Relaxed structures from a DFT study of these cases:
- trimethoxy(phenyl)silane adsorbed on amorphous HfO2 with 6.7 OH per nm²
- the reaction SiPh(OMe)3 → SiPh(OMe)2* + OMe* (SiPh(OMe)3 = trimethoxy(phenyl)silane) on amorphous HfO2 with 6.7 OH per nm²
- the reaction O-H* + SiPh(OMe)3 → O-SiPh(OMe)2* + MeOH (SiPh(OMe)3 = trimethoxy(phenyl)silane) on amorphous HfO2 with 6.7 OH per nm²

They can include metastable forms and reference structures, such as a clean host or a free molecule. Learned potentials proposed many of the starting structures, and made any amorphous part.

A slab (C9H28Hf28O66Si), relaxed in r2SCAN+rVV10 with the first 49 atoms held:
132
Lattice="11.0452 0 0 -0.3012 10.8186 0 0 0 35" pbc="T T F"
H 3.936 6.808 6
O 4.146 7.474 6.655
H 0.503 1.544 7.021
H 2.618 3.776 7.006
O 1.034 0.885 7.479
O 1.971 3.436 7.627
H 6.892 8.544 7.691
O 1.544 9.102 7.87
O 9.528 8.735 8.066
Hf 3.057 7.979 8.209
H 4.377 10.627 8.22
O 2.018 6.307 8.3
O 4.565 9.685 8.312
O 6.901 8.256 8.61
Hf -0.088 9.996 8.558
O 10.165 4.413 8.75
Hf 2.333 1.742 8.914
O 4.261 1.958 8.916
Hf 1.026 4.792 8.981
H 6.879 6.044 8.958
O 9.872 0.572 9.287
O 6.962 5.309 9.578
O 7.57 2.533 9.751
Hf 8.725 8.243 9.782
O 1.72 0.124 9.932
Hf 5.617 9.168 10.042
O 1.548 3.061 10.13
Hf 8.717 4.309 10.109
O 3.958 7.954 10.117
Hf 5.618 2.347 10.356
O 9.403 6.454 10.39
O 10.53 9.066 10.431
O 5.564 0.263 10.567
Hf 8.797 1.012 10.78
O 7.66 9.826 10.836
O 0.983 5.385 10.872
O 5.046 4.194 10.951
O 6.887 7.56 10.973
O 9.74 2.813 11.216
Hf 6.206 5.764 11.69
O 1.466 8.172 11.661
Hf 0.732 10.249 11.7
Hf -0.152 6.857 11.828
Hf 0.517 3.438 11.92
O 7.726 4.499 11.956
O 4.279 2.08 12.061
O 6.846 1.814 12.203
Hf 3.387 7.977 12.179
O 5.192 9.052 12.168
O 9.964 0.161 12.25
O 0.984 1.48 12.344
O 4.171 6.111 12.331
O 2.794 10.161 12.541
Hf 5.181 0.302 12.645
O 10.297 5.038 12.587
Hf 4.022 4 12.761
O 9.396 8.085 12.795
Hf 7.37 8.72 12.765
O 2.083 3.875 13.168
O 6.716 6.897 13.471
Hf 7.473 3.109 13.612
O 5.766 4.233 13.609
O 6.683 10.465 13.554
O 0.451 9.892 13.72
O 0.39 6.867 13.92
Hf 10.775 1.057 13.978
O -0.089 3.156 14.231
O 3.012 8.109 14.25
O 8.848 1.709 14.258
O 4.37 0.207 14.504
Hf 10.223 5.157 14.568
Hf 10.148 8.58 14.742
Hf 2.238 10.079 14.742
O 8.274 4.709 14.776
H 5.798 4.826 14.933
O 7.945 8.752 14.862
O 3.195 5.203 15.027
O 1.542 1.228 15.088
O 6.547 1.879 15.119
Hf 1.852 3.32 15.163
Hf 7.941 0.135 15.253
O 3.881 2.864 15.318
Hf 7.408 6.678 15.365
Hf 1.927 6.8 15.382
O 9.665 10.497 15.367
O 9.45 6.823 15.631
O 0.732 5.048 15.827
O 5.889 5.26 15.857
O 0.977 8.609 15.875
Hf 4.914 1.305 16.089
H 9.518 3.06 16.473
O 6.062 10.567 16.601
O 3.085 10.648 16.7
Hf 4.176 4.645 16.801
H 5.979 9.623 16.833
H 7.806 3.286 16.898
O 6.602 7.58 16.967
O 8.574 1.382 17.177
C 8.739 2.809 17.193
O 2.96 6.445 17.181
O 2.312 3.597 17.264
H 2.481 10.673 17.446
H 6.019 7.045 17.529
H 0.179 0.605 17.558
O 5.017 2.776 17.625
H 1.653 4.224 17.586
H 10.219 8.871 17.808
H 3.176 6.903 17.996
O 8.396 9.831 18.081
H 9.048 3.144 18.186
H 8.816 7.847 18.215
C 9.314 8.793 18.419
H 5.275 2.725 18.549
O 4.905 5.491 18.506
Si 8.735 0.54 18.604
C 0.321 0.911 18.601
H 0.801 1.89 18.618
H 5.617 5.073 18.997
H 0.971 0.186 19.098
O 10.126 0.976 19.321
H 5.925 9.992 19.256
H 9.593 8.845 19.475
C 7.316 0.973 19.706
C 6.194 0.135 19.756
C 5.037 0.529 20.418
C 7.25 2.208 20.366
H 8.113 2.865 20.37
H 3.877 10.686 20.444
C 4.978 1.771 21.04
C 6.09 2.608 21.022
H 4.07 2.087 21.541
H 6.052 3.569 21.522

A slab (C9H28Hf28O66Si), relaxed in r2SCAN+rVV10 with the first 49 atoms held:
132
Lattice="11.0452 0 0 -0.3012 10.8186 0 0 0 35" pbc="T T F"
H 3.936 6.808 6
O 4.146 7.474 6.655
H 0.503 1.544 7.021
H 2.618 3.776 7.006
O 1.034 0.885 7.479
O 1.971 3.436 7.627
H 6.892 8.544 7.691
O 1.544 9.102 7.87
O 9.528 8.735 8.066
Hf 3.057 7.979 8.209
H 4.377 10.627 8.22
O 2.018 6.307 8.3
O 4.565 9.685 8.312
O 6.901 8.256 8.61
Hf -0.088 9.996 8.558
O 10.165 4.413 8.75
Hf 2.333 1.742 8.914
O 4.261 1.958 8.916
Hf 1.026 4.792 8.981
H 6.879 6.044 8.958
O 9.872 0.572 9.287
O 6.962 5.309 9.578
O 7.57 2.533 9.751
Hf 8.725 8.243 9.782
O 1.72 0.124 9.932
Hf 5.617 9.168 10.042
O 1.548 3.061 10.13
Hf 8.717 4.309 10.109
O 3.958 7.954 10.117
Hf 5.618 2.347 10.356
O 9.403 6.454 10.39
O 10.53 9.066 10.431
O 5.564 0.263 10.567
Hf 8.797 1.012 10.78
O 7.66 9.826 10.836
O 0.983 5.385 10.872
O 5.046 4.194 10.951
O 6.887 7.56 10.973
O 9.74 2.813 11.216
Hf 6.206 5.764 11.69
O 1.466 8.172 11.661
Hf 0.732 10.249 11.7
Hf -0.152 6.857 11.828
Hf 0.517 3.438 11.92
O 7.726 4.499 11.956
O 4.279 2.08 12.061
O 6.846 1.814 12.203
Hf 3.387 7.977 12.179
O 5.192 9.052 12.168
O 9.965 0.161 12.249
O 0.985 1.481 12.344
O 4.171 6.111 12.331
O 2.794 10.162 12.541
Hf 5.181 0.302 12.645
O 10.297 5.039 12.587
Hf 4.023 3.999 12.764
O 9.396 8.086 12.796
Hf 7.37 8.72 12.765
O 2.082 3.879 13.167
O 6.717 6.898 13.472
Hf 7.474 3.11 13.611
O 5.769 4.237 13.607
O 6.684 10.466 13.553
O 0.451 9.892 13.72
O 0.39 6.868 13.92
Hf 10.775 1.057 13.978
O -0.088 3.156 14.228
O 3.011 8.11 14.25
O 8.849 1.709 14.257
O 4.373 0.201 14.503
Hf 10.223 5.158 14.568
Hf 10.148 8.58 14.742
Hf 2.238 10.078 14.742
O 8.275 4.709 14.776
H 5.8 4.828 14.932
O 7.945 8.753 14.863
O 3.196 5.207 15.027
O 1.542 1.228 15.087
O 6.547 1.881 15.116
Hf 1.851 3.319 15.159
Hf 7.941 0.136 15.253
O 3.882 2.866 15.301
Hf 7.409 6.68 15.366
Hf 1.926 6.801 15.382
O 9.665 10.498 15.367
O 9.451 6.823 15.631
O 0.733 5.047 15.826
O 5.89 5.261 15.857
O 0.978 8.61 15.874
Hf 4.912 1.309 16.084
H 9.494 3.063 16.448
O 6.06 10.571 16.598
O 3.083 10.655 16.7
Hf 4.176 4.649 16.798
H 5.974 9.629 16.833
H 7.797 3.287 16.93
O 6.603 7.579 16.969
O 8.576 1.382 17.177
C 8.74 2.81 17.192
O 2.957 6.446 17.182
O 2.316 3.593 17.259
H 2.473 10.692 17.441
H 6.021 7.045 17.531
H 0.175 0.628 17.576
O 5.014 2.781 17.616
H 1.655 4.216 17.585
H 10.222 8.896 17.796
H 3.174 6.904 17.998
O 8.388 9.831 18.087
H 9.081 3.141 18.175
H 8.835 7.852 18.204
C 9.321 8.803 18.411
H 5.254 2.726 18.546
O 4.902 5.489 18.507
Si 8.722 0.541 18.607
C 0.308 0.926 18.622
H 0.785 1.906 18.65
H 5.615 5.07 18.993
H 0.957 0.199 19.118
O 10.107 0.981 19.333
H 5.915 9.983 19.251
H 9.607 8.851 19.466
C 6.174 0.13 19.741
C 7.292 0.974 19.695
C 7.213 2.214 20.342
H 8.072 2.877 20.348
C 5.009 0.523 20.388
H 3.852 10.677 20.41
C 4.936 1.772 20.997
C 6.044 2.614 20.983
H 4.022 2.088 21.486
H 5.997 3.579 21.474

A slab (C9H28Hf28O66Si), relaxed in r2SCAN+rVV10 with the first 49 atoms held:
132
Lattice="11.0452 0 0 -0.3012 10.8186 0 0 0 35" pbc="T T F"
H 3.936 6.808 6
O 4.146 7.474 6.655
H 0.503 1.544 7.021
H 2.618 3.776 7.006
O 1.034 0.885 7.479
O 1.971 3.436 7.627
H 6.892 8.544 7.691
O 1.544 9.102 7.87
O 9.528 8.735 8.066
Hf 3.057 7.979 8.209
H 4.377 10.627 8.22
O 2.018 6.307 8.3
O 4.565 9.685 8.312
O 6.901 8.256 8.61
Hf -0.088 9.996 8.558
O 10.165 4.413 8.75
Hf 2.333 1.742 8.914
O 4.261 1.958 8.916
Hf 1.026 4.792 8.981
H 6.879 6.044 8.958
O 9.872 0.572 9.287
O 6.962 5.309 9.578
O 7.57 2.533 9.751
Hf 8.725 8.243 9.782
O 1.72 0.124 9.932
Hf 5.617 9.168 10.042
O 1.548 3.061 10.13
Hf 8.717 4.309 10.109
O 3.958 7.954 10.117
Hf 5.618 2.347 10.356
O 9.403 6.454 10.39
O 10.53 9.066 10.431
O 5.564 0.263 10.567
Hf 8.797 1.012 10.78
O 7.66 9.826 10.836
O 0.983 5.385 10.872
O 5.046 4.194 10.951
O 6.887 7.56 10.973
O 9.74 2.813 11.216
Hf 6.206 5.764 11.69
O 1.466 8.172 11.661
Hf 0.732 10.249 11.7
Hf -0.152 6.857 11.828
Hf 0.517 3.438 11.92
O 7.726 4.499 11.956
O 4.279 2.08 12.061
O 6.846 1.814 12.203
Hf 3.387 7.977 12.179
O 5.192 9.052 12.168
O 9.953 0.165 12.254
O 0.976 1.477 12.338
O 4.17 6.118 12.329
O 10.291 5.04 12.582
O 2.79 10.179 12.557
Hf 5.189 0.309 12.663
Hf 4.024 3.996 12.767
O 9.394 8.096 12.817
Hf 7.375 8.72 12.767
O 2.084 3.885 13.163
O 6.755 6.874 13.451
Hf 7.466 3.108 13.602
O 5.778 4.285 13.587
O 6.694 10.453 13.554
O 0.438 9.894 13.724
O 0.396 6.856 13.912
Hf 10.762 1.056 13.976
O -0.08 3.154 14.205
O 3.007 8.111 14.248
O 8.846 1.736 14.285
O 4.427 0.121 14.546
Hf 10.25 5.139 14.565
Hf 2.238 10.088 14.749
O 8.284 4.716 14.786
H 5.758 4.925 14.844
Hf 10.146 8.592 14.759
O 7.895 8.699 14.918
O 6.471 1.88 14.971
O 3.203 5.228 15.007
O 1.54 1.228 15.066
Hf 1.865 3.305 15.153
Hf 7.898 0.186 15.271
O 3.892 2.883 15.261
Hf 7.463 6.621 15.308
Hf 1.918 6.808 15.372
O 9.616 10.494 15.355
O 9.482 6.809 15.627
O 0.752 5.035 15.819
O 5.852 5.372 15.777
O 0.968 8.611 15.868
Hf 4.931 1.313 16.099
H 9.706 2.755 16.596
O 3.04 10.72 16.684
Hf 4.182 4.691 16.754
O 6.502 0.055 16.851
O 8.437 1.285 17.195
O 2.355 3.603 17.242
O 2.958 6.459 17.177
O 6.777 7.3 17.214
H 2.742 0.01 17.427
H 10.503 1.4 17.442
C 9.622 2.047 17.424
O 5.038 2.878 17.55
H 1.671 4.188 17.591
H 7.03 8.192 17.609
H 6.102 6.77 17.742
H 9.297 8.086 17.907
H 3.152 6.93 17.99
O 7.798 9.467 18.086
H 9.863 9.762 18.073
Si 7.579 0.261 18.294
H 9.549 2.58 18.369
O 5.067 5.638 18.389
C 9.124 9.037 18.416
H 5.247 2.735 18.482
H 4.609 9.737 18.667
H 5.664 5.114 18.93
C 4.618 10.596 19.33
C 6.058 0.59 19.383
O 8.7 0.679 19.519
H 9.237 8.888 19.49
H 2.624 10.224 20.046
C 3.788 0.062 20.09
C 6.016 1.7 20.241
H 6.897 2.33 20.327
C 8.665 0.128 20.811
C 3.754 1.194 20.896
H 7.695 10.078 20.889
C 4.873 2.017 20.969
H 9.371 10.627 21.099
H 8.321 0.866 21.546
H 2.864 1.431 21.467
H 4.857 2.899 21.6

A slab (C9H28Hf28O66Si), relaxed in r2SCAN+rVV10 with the first 49 atoms held:
132
Lattice="11.0452 0 0 -0.3012 10.8186 0 0 0 35" pbc="T T F"
H 3.936 6.808 6
O 4.146 7.474 6.655
H 0.503 1.544 7.021
H 2.618 3.776 7.006
O 1.034 0.885 7.479
O 1.971 3.436 7.627
H 6.892 8.544 7.691
O 1.544 9.102 7.87
O 9.528 8.735 8.066
Hf 3.057 7.979 8.209
H 4.377 10.627 8.22
O 2.018 6.307 8.3
O 4.565 9.685 8.312
O 6.901 8.256 8.61
Hf -0.088 9.996 8.558
O 10.165 4.413 8.75
Hf 2.333 1.742 8.914
O 4.261 1.958 8.916
Hf 1.026 4.792 8.981
H 6.879 6.044 8.958
O 9.872 0.572 9.287
O 6.962 5.309 9.578
O 7.57 2.533 9.751
Hf 8.725 8.243 9.782
O 1.72 0.124 9.932
Hf 5.617 9.168 10.042
O 1.548 3.061 10.13
Hf 8.717 4.309 10.109
O 3.958 7.954 10.117
Hf 5.618 2.347 10.356
O 9.403 6.454 10.39
O 10.53 9.066 10.431
O 5.564 0.263 10.567
Hf 8.797 1.012 10.78
O 7.66 9.826 10.836
O 0.983 5.385 10.872
O 5.046 4.194 10.951
O 6.887 7.56 10.973
O 9.74 2.813 11.216
Hf 6.206 5.764 11.69
O 1.466 8.172 11.661
Hf 0.732 10.249 11.7
Hf -0.152 6.857 11.828
Hf 0.517 3.438 11.92
O 7.726 4.499 11.956
O 4.279 2.08 12.061
O 6.846 1.814 12.203
Hf 3.387 7.977 12.179
O 5.192 9.052 12.168
O 9.96 0.166 12.251
O 0.988 1.478 12.339
O 4.175 6.113 12.335
O 2.793 10.167 12.538
Hf 5.171 0.301 12.636
O 10.289 5.041 12.586
Hf 4.03 3.994 12.779
O 9.396 8.091 12.797
Hf 7.371 8.706 12.764
O 2.083 3.9 13.152
O 6.731 6.888 13.472
O 6.691 10.465 13.543
Hf 7.479 3.121 13.613
O 5.783 4.251 13.609
O 0.447 9.897 13.72
O 0.391 6.867 13.915
Hf 10.775 1.056 13.97
O -0.081 3.155 14.198
O 3.011 8.116 14.247
O 8.855 1.723 14.281
O 4.388 0.195 14.499
Hf 10.227 5.151 14.569
Hf 10.15 8.583 14.745
Hf 2.24 10.086 14.744
O 8.288 4.687 14.818
H 5.79 4.872 14.918
O 7.93 8.745 14.869
O 3.192 5.225 15.017
O 1.545 1.226 15.072
O 6.564 1.889 15.13
Hf 1.852 3.32 15.135
Hf 7.918 0.146 15.221
O 3.876 2.872 15.203
Hf 7.431 6.687 15.383
Hf 1.92 6.81 15.374
O 9.632 10.494 15.351
O 9.47 6.823 15.625
O 0.736 5.035 15.822
O 5.872 5.313 15.841
O 0.978 8.623 15.863
Hf 4.892 1.351 16.064
H 10.183 2.365 16.549
O 6.098 10.653 16.624
O 3.104 10.676 16.688
Hf 4.173 4.69 16.787
O 6.721 7.545 17.042
H 5.961 9.75 16.956
H 10.867 0.846 17.182
O 2.353 3.565 17.223
H 8.193 3.958 17.232
O 2.956 6.484 17.167
C 10.208 1.681 17.4
H 2.56 10.654 17.479
O 8.861 1.173 17.595
O 5.027 2.851 17.554
H 1.678 4.146 17.594
H 6.108 7.032 17.59
H 3.149 6.936 17.991
H 5.826 2.926 18.111
H 10.559 2.209 18.285
C 8.093 4.115 18.309
H 7.517 5.024 18.48
O 4.875 5.52 18.518
H 9.079 4.222 18.769
O 7.376 3.013 18.903
Si 8.108 1.537 19.021
H 5.364 4.97 19.135
H 7.738 9.417 19.118
C 6.814 0.331 19.531
C 6.784 9.775 19.489
H 6.032 7.787 19.794
C 5.821 8.847 19.863
C 5.556 0.748 19.985
H 5.316 1.804 20.034
O 9.314 1.628 20.121
C 4.571 9.279 20.293
C 4.29 10.638 20.358
H 3.817 8.552 20.576
H 3.62 0.161 20.698
C 9.038 1.89 21.493
H 8.514 2.843 21.615
H 8.429 1.093 21.927
H 9.989 1.941 22.022

A slab (C9H28Hf28O66Si), relaxed in r2SCAN+rVV10 with the first 49 atoms held:
132
Lattice="11.0452 0 0 -0.3012 10.8186 0 0 0 35" pbc="T T F"
H 3.936 6.808 6
O 4.146 7.474 6.655
H 0.503 1.544 7.021
H 2.618 3.776 7.006
O 1.034 0.885 7.479
O 1.971 3.436 7.627
H 6.892 8.544 7.691
O 1.544 9.102 7.87
O 9.528 8.735 8.066
Hf 3.057 7.979 8.209
H 4.377 10.627 8.22
O 2.018 6.307 8.3
O 4.565 9.685 8.312
O 6.901 8.256 8.61
Hf -0.088 9.996 8.558
O 10.165 4.413 8.75
Hf 2.333 1.742 8.914
O 4.261 1.958 8.916
Hf 1.026 4.792 8.981
H 6.879 6.044 8.958
O 9.872 0.572 9.287
O 6.962 5.309 9.578
O 7.57 2.533 9.751
Hf 8.725 8.243 9.782
O 1.72 0.124 9.932
Hf 5.617 9.168 10.042
O 1.548 3.061 10.13
Hf 8.717 4.309 10.109
O 3.958 7.954 10.117
Hf 5.618 2.347 10.356
O 9.403 6.454 10.39
O 10.53 9.066 10.431
O 5.564 0.263 10.567
Hf 8.797 1.012 10.78
O 7.66 9.826 10.836
O 0.983 5.385 10.872
O 5.046 4.194 10.951
O 6.887 7.56 10.973
O 9.74 2.813 11.216
Hf 6.206 5.764 11.69
O 1.466 8.172 11.661
Hf 0.732 10.249 11.7
Hf -0.152 6.857 11.828
Hf 0.517 3.438 11.92
O 7.726 4.499 11.956
O 4.279 2.08 12.061
O 6.846 1.814 12.203
Hf 3.387 7.977 12.179
O 5.192 9.052 12.168
O 9.938 0.182 12.262
O 0.989 1.488 12.332
O 4.157 6.138 12.368
O 2.783 10.212 12.538
Hf 5.155 0.306 12.638
O 10.298 5.086 12.669
Hf 4.023 3.93 12.77
O 9.445 8.09 12.828
Hf 7.387 8.707 12.753
O 2.064 4.059 13.164
O 5.794 4.373 13.543
O 6.751 6.914 13.456
O 6.685 10.473 13.496
Hf 7.444 3.167 13.597
O 0.416 9.924 13.703
Hf 10.739 1.065 13.969
O -0.039 3.158 14.132
O 0.48 6.798 14.117
O 8.836 1.776 14.296
O 3.053 8.21 14.271
O 4.448 0.21 14.527
O 3.881 2.888 14.643
Hf 10.239 5.133 14.675
Hf 2.25 10.186 14.72
O 8.289 4.736 14.836
Hf 10.148 8.625 14.769
H 5.644 5.003 14.877
O 7.911 8.772 14.854
O 1.548 1.215 15.032
O 6.498 1.965 15.025
Hf 1.883 3.254 15.076
Hf 7.827 0.208 15.159
Hf 7.407 6.731 15.385
O 9.563 10.545 15.372
O 2.748 5.16 15.553
O 9.462 6.855 15.625
Hf 2.018 7.082 15.562
O 5.703 5.497 15.765
O 0.988 8.847 15.851
Hf 4.737 1.601 15.989
O 0.395 4.404 16.28
O 6.427 0.146 16.712
O 3.105 10.811 16.681
O 3.079 2.876 16.933
H 10.29 2.246 17.047
Hf 4.181 4.926 17.048
O 3.611 7.072 16.965
H 4.37 7.668 16.991
H 6.406 3.387 17.114
O 6.756 7.591 17.065
H 5.955 10.119 17.149
O 5.475 3.195 17.269
H 2.752 0.082 17.385
O 0.808 6.551 17.359
H 2.598 2.619 17.739
H 6.313 7.04 17.736
H 9.98 10.727 17.767
C 10.922 1.951 17.883
Si 0.681 4.768 17.903
H 9.38 6.606 17.98
H -0.163 8.281 17.956
C 10.901 0.622 18.294
C 0.632 7.617 18.298
H 8.485 5.127 18.365
H 1.55 8.203 18.38
C 0.697 2.912 18.495
O 2.371 4.972 18.458
O 5.215 5.688 18.608
C 9.27 5.811 18.716
O 10.466 5.085 18.925
H 5.8 5.092 19.084
H 0.366 7.217 19.275
C 0.653 0.207 19.355
C 1.483 2.458 19.568
H 2.837 6.677 19.563
C 2.539 5.643 19.726
H 8.945 6.242 19.665
H 0.333 9.993 19.682
C 1.466 1.132 19.996
H 2.14 3.149 20.084
H 3.328 5.139 20.281
H 1.607 5.596 20.293
H 2.089 0.826 20.83

A slab (C9H28Hf28O66Si), relaxed in r2SCAN+rVV10 with the first 49 atoms held:
132
Lattice="11.0452 0 0 -0.3012 10.8186 0 0 0 35" pbc="T T F"
H 3.936 6.808 6
O 4.146 7.474 6.655
H 0.503 1.544 7.021
H 2.618 3.776 7.006
O 1.034 0.885 7.479
O 1.971 3.436 7.627
H 6.892 8.544 7.691
O 1.544 9.102 7.87
O 9.528 8.735 8.066
Hf 3.057 7.979 8.209
H 4.377 10.627 8.22
O 2.018 6.307 8.3
O 4.565 9.685 8.312
O 6.901 8.256 8.61
Hf -0.088 9.996 8.558
O 10.165 4.413 8.75
Hf 2.333 1.742 8.914
O 4.261 1.958 8.916
Hf 1.026 4.792 8.981
H 6.879 6.044 8.958
O 9.872 0.572 9.287
O 6.962 5.309 9.578
O 7.57 2.533 9.751
Hf 8.725 8.243 9.782
O 1.72 0.124 9.932
Hf 5.617 9.168 10.042
O 1.548 3.061 10.13
Hf 8.717 4.309 10.109
O 3.958 7.954 10.117
Hf 5.618 2.347 10.356
O 9.403 6.454 10.39
O 10.53 9.066 10.431
O 5.564 0.263 10.567
Hf 8.797 1.012 10.78
O 7.66 9.826 10.836
O 0.983 5.385 10.872
O 5.046 4.194 10.951
O 6.887 7.56 10.973
O 9.74 2.813 11.216
Hf 6.206 5.764 11.69
O 1.466 8.172 11.661
Hf 0.732 10.249 11.7
Hf -0.152 6.857 11.828
Hf 0.517 3.438 11.92
O 7.726 4.499 11.956
O 4.279 2.08 12.061
O 6.846 1.814 12.203
Hf 3.387 7.977 12.179
O 5.192 9.052 12.168
O 9.964 0.161 12.25
O 0.985 1.48 12.344
O 4.171 6.111 12.331
O 2.794 10.161 12.541
Hf 5.181 0.303 12.645
O 10.297 5.038 12.587
Hf 4.023 4 12.763
O 9.396 8.086 12.796
Hf 7.37 8.72 12.765
O 2.083 3.876 13.167
O 6.716 6.897 13.471
Hf 7.474 3.11 13.611
O 5.768 4.236 13.607
O 6.685 10.466 13.553
O 0.45 9.892 13.72
O 0.39 6.867 13.919
Hf 10.775 1.057 13.978
O -0.088 3.156 14.229
O 3.012 8.109 14.25
O 8.848 1.709 14.258
O 4.372 0.202 14.503
Hf 10.223 5.157 14.567
Hf 10.148 8.58 14.742
Hf 2.238 10.078 14.742
O 8.275 4.709 14.776
H 5.8 4.827 14.932
O 7.945 8.752 14.863
O 3.197 5.205 15.025
O 1.543 1.228 15.087
O 6.546 1.879 15.116
Hf 1.852 3.319 15.16
Hf 7.94 0.136 15.253
O 3.881 2.864 15.307
Hf 7.41 6.679 15.366
Hf 1.927 6.8 15.381
O 9.665 10.498 15.367
O 9.451 6.823 15.631
O 0.733 5.048 15.826
O 5.891 5.26 15.856
O 0.978 8.608 15.873
Hf 4.912 1.306 16.086
H 9.5 3.066 16.471
O 6.059 10.568 16.598
O 3.082 10.652 16.699
Hf 4.178 4.647 16.798
H 5.973 9.625 16.83
H 7.792 3.29 16.914
O 6.602 7.577 16.969
O 8.564 1.384 17.179
C 8.729 2.812 17.198
O 2.96 6.445 17.18
O 2.315 3.597 17.261
H 2.474 10.688 17.441
H 6.021 7.041 17.531
H 0.173 0.59 17.621
O 5.016 2.778 17.618
H 1.658 4.228 17.581
H 10.232 8.917 17.795
H 3.177 6.902 17.996
O 8.385 9.829 18.076
H 9.047 3.142 18.189
H 8.854 7.855 18.188
C 9.328 8.81 18.403
H 5.269 2.726 18.545
O 4.903 5.489 18.506
Si 8.699 0.536 18.605
C 0.275 0.982 18.639
H 0.664 2 18.585
H 5.613 5.07 18.999
H 0.986 0.362 19.193
H 5.906 9.944 19.241
O 10.073 0.981 19.349
H 9.605 8.858 19.459
C 6.151 0.091 19.731
C 7.257 0.949 19.685
C 7.161 2.188 20.334
H 8.012 2.862 20.34
C 4.98 0.468 20.378
H 3.833 10.608 20.401
C 4.891 1.714 20.989
C 5.988 2.571 20.976
H 3.973 2.016 21.479
H 5.926 3.536 21.467

A slab (H14Hf28O63), relaxed in r2SCAN+rVV10 with the first 49 atoms held:
105
Lattice="11.0452 0 0 -0.3012 10.8186 0 0 0 35" pbc="T T F"
H 3.936 6.808 6
O 4.146 7.474 6.655
H 0.503 1.544 7.021
H 2.618 3.776 7.006
O 1.034 0.885 7.479
O 1.971 3.436 7.627
H 6.892 8.544 7.691
O 1.544 9.102 7.87
O 9.528 8.735 8.066
Hf 3.057 7.979 8.209
H 4.377 10.627 8.22
O 2.018 6.307 8.3
O 4.565 9.685 8.312
O 6.901 8.256 8.61
Hf -0.088 9.996 8.558
O 10.165 4.413 8.75
Hf 2.333 1.742 8.914
O 4.261 1.958 8.916
Hf 1.026 4.792 8.981
H 6.879 6.044 8.958
O 9.872 0.572 9.287
O 6.962 5.309 9.578
O 7.57 2.533 9.751
Hf 8.725 8.243 9.782
O 1.72 0.124 9.932
Hf 5.617 9.168 10.042
O 1.548 3.061 10.13
Hf 8.717 4.309 10.109
O 3.958 7.954 10.117
Hf 5.618 2.347 10.356
O 9.403 6.454 10.39
O 10.53 9.066 10.431
O 5.564 0.263 10.567
Hf 8.797 1.012 10.78
O 7.66 9.826 10.836
O 0.983 5.385 10.872
O 5.046 4.194 10.951
O 6.887 7.56 10.973
O 9.74 2.813 11.216
Hf 6.206 5.764 11.69
O 1.466 8.172 11.661
Hf 0.732 10.249 11.7
Hf -0.152 6.857 11.828
Hf 0.517 3.438 11.92
O 7.726 4.499 11.956
O 4.279 2.08 12.061
O 6.846 1.814 12.203
Hf 3.387 7.977 12.179
O 5.192 9.052 12.168
O 9.919 0.17 12.284
O 0.959 1.468 12.342
O 4.172 6.119 12.328
O 10.294 5.037 12.585
O 2.785 10.181 12.552
Hf 5.165 0.312 12.659
Hf 7.388 8.715 12.747
Hf 4.03 4 12.774
O 9.403 8.098 12.82
O 2.092 3.863 13.165
O 6.775 6.87 13.444
O 6.684 10.446 13.513
Hf 7.477 3.107 13.601
O 5.788 4.3 13.587
O 0.434 9.9 13.731
O 0.406 6.849 13.907
Hf 10.753 1.056 14.001
O -0.07 3.151 14.209
O 3.022 8.114 14.247
O 8.853 1.757 14.351
O 4.413 0.142 14.54
Hf 10.262 5.133 14.568
O 8.291 4.729 14.78
H 5.785 4.937 14.824
Hf 10.157 8.605 14.775
Hf 2.245 10.098 14.758
O 6.466 1.898 14.933
O 7.885 8.706 14.9
O 3.232 5.221 14.985
O 1.544 1.215 15.081
Hf 7.85 0.144 15.21
Hf 1.888 3.287 15.164
O 3.9 2.876 15.311
Hf 7.478 6.633 15.295
Hf 1.929 6.802 15.357
O 9.598 10.494 15.402
O 9.491 6.819 15.622
O 0.777 5.031 15.81
O 5.875 5.391 15.765
O 0.983 8.603 15.863
Hf 5.016 1.246 16.141
O 6.56 0.036 16.706
Hf 4.21 4.665 16.715
O 3.079 10.684 16.711
O 2.935 6.422 17.181
O 6.73 7.428 17.189
O 2.383 3.628 17.257
H 6.502 8.365 17.283
H 2.453 10.777 17.434
O 5.106 2.859 17.559
H 1.707 4.229 17.593
H 6.096 6.804 17.72
H 3.192 7.013 17.89
H 5.784 2.995 18.224
O 5.264 5.64 18.274
H 5.02 5.673 19.2
